Relaxed structures: GaSb/In0.5625Al0.3125Ga0.125As0.5Sb0.5 on GaSb(001)

Each layer is strained to the substrate's lattice, and an alloy is one quasirandom cell.

Bulk In0.5625Al0.3125Ga0.125As0.5Sb0.5, strained in its (001) plane (5 Al, 8 As, 2 Ga, 9 In and 8 Sb atoms), relaxed in r2SCAN+rVV10:
32
Lattice="8.6394 0 0 0 8.6394 0 0 0 12.2755" pbc="T T T"
In 0.043 4.16 0.58
In 8.571 0.124 0.717
In 4.278 4.288 0.721
Al 4.423 0.06 0.852
As 6.426 0.057 2.265
Sb 6.52 4.3 2.315
Sb 2.229 0.123 2.365
Sb 2.123 4.181 2.445
In 6.52 6.605 3.86
In 6.434 2.069 3.971
In 2.099 6.493 3.981
Ga 2.197 2.128 4.073
As 0.074 2.118 5.352
As 4.244 2.119 5.53
As 8.59 6.522 5.463
Sb 4.353 6.489 5.634
In 8.579 4.283 6.86
In 0.022 0.039 6.955
Al 4.302 0.137 7.047
Ga 4.384 4.163 6.96
As 6.408 0.139 8.366
As 6.408 4.17 8.382
As 2.234 0.055 8.451
Sb 2.233 4.3 8.5
In 6.418 6.482 9.74
Al 6.537 2.137 9.822
Al 2.217 6.638 9.831
Al 2.091 2.033 9.94
As 8.604 2.096 11.216
Sb 0.065 6.506 11.339
Sb 4.352 2.044 11.376
Sb 4.254 6.616 11.5

A superlattice of the two layers (6 Al, 12 As, 27 Ga, 15 In and 36 Sb atoms), relaxed in r2SCAN:
96
Lattice="8.6394 0 0 0 8.6394 0 0 0 36.7491" pbc="T T T"
Ga 8.635 4.307 0.742
Ga 0.01 0.019 0.799
Ga 4.296 0.102 0.846
Ga 4.315 4.213 0.806
Sb 6.484 0.036 2.317
Sb 2.142 4.307 2.301
Sb 6.49 4.28 2.298
Sb 2.143 0.016 2.351
Ga 2.159 6.469 3.828
Ga 6.475 6.475 3.791
Ga 2.134 2.173 3.856
Ga 6.501 2.161 3.865
Sb 4.326 6.475 5.342
Sb 8.629 6.476 5.339
Sb 0 2.163 5.395
Sb 4.317 2.165 5.354
Ga 4.322 4.321 6.875
Ga 8.637 4.331 6.884
Ga 4.322 8.637 6.873
Ga 8.638 8.627 6.884
Sb 2.162 4.322 8.393
Sb 6.48 4.32 8.397
Sb 2.161 8.632 8.401
Sb 6.48 8.635 8.406
Ga 2.161 2.163 9.917
Ga 6.484 2.165 9.922
Ga 2.161 6.472 9.92
Ga 6.484 6.469 9.923
Sb 0.004 2.172 11.45
Sb 4.322 2.167 11.438
Sb 0.005 6.465 11.445
Sb 4.321 6.468 11.429
Ga -0.001 8.635 12.944
Ga 4.327 8.63 12.931
Ga 0.01 4.322 13.002
Ga 4.317 4.324 12.969
Sb 2.169 8.631 14.442
Sb 2.185 4.324 14.527
Sb 6.464 4.331 14.501
Sb 6.478 8.624 14.457
Ga 2.193 2.117 15.995
Ga 6.459 2.141 15.973
Ga 2.182 6.52 16.021
Ga 6.47 6.495 16.029
Sb 8.636 2.122 17.437
Sb 4.339 2.054 17.539
Sb 0.013 6.502 17.518
Sb 4.322 6.591 17.577
In 0.043 4.27 19.161
In 4.295 4.307 19.152
Al 4.413 0.02 19.252
In 8.585 0.037 19.265
As 6.388 0.031 20.721
Sb 2.268 0.091 20.839
Sb 6.484 4.314 20.82
Sb 2.176 4.21 20.929
In 6.426 2.052 22.426
In 6.481 6.613 22.359
Ga 2.211 2.125 22.52
In 2.13 6.496 22.489
As 0.079 2.111 23.793
As 8.586 6.522 23.919
As 4.245 2.111 23.994
Sb 4.354 6.49 24.155
In 8.582 4.277 25.31
In 0.023 0.04 25.411
Ga 4.385 4.148 25.432
Al 4.303 0.147 25.524
As 6.41 0.142 26.826
As 6.413 4.166 26.836
As 2.234 0.059 26.909
Sb 2.232 4.297 26.959
In 6.41 6.481 28.192
Al 6.533 2.139 28.27
Al 2.22 6.642 28.281
Al 2.094 2.032 28.392
As 8.6 2.093 29.638
Sb 4.354 2.046 29.831
Sb 0.064 6.509 29.771
Sb 4.249 6.619 29.96
In 0.047 4.154 31.26
In 8.557 0.132 31.409
In 4.268 4.287 31.458
Al 4.428 0.065 31.586
As 6.442 0.068 32.988
Sb 6.543 4.302 33.004
Sb 2.2 0.15 33.055
Sb 2.089 4.169 33.15
In 2.028 6.508 34.627
In 6.581 6.596 34.554
In 6.472 2.096 34.685
Ga 2.144 2.126 34.796
As 0.063 2.127 36.171
As 4.237 2.139 36.167
Sb 4.324 6.493 36.187
As 8.606 6.519 36.234
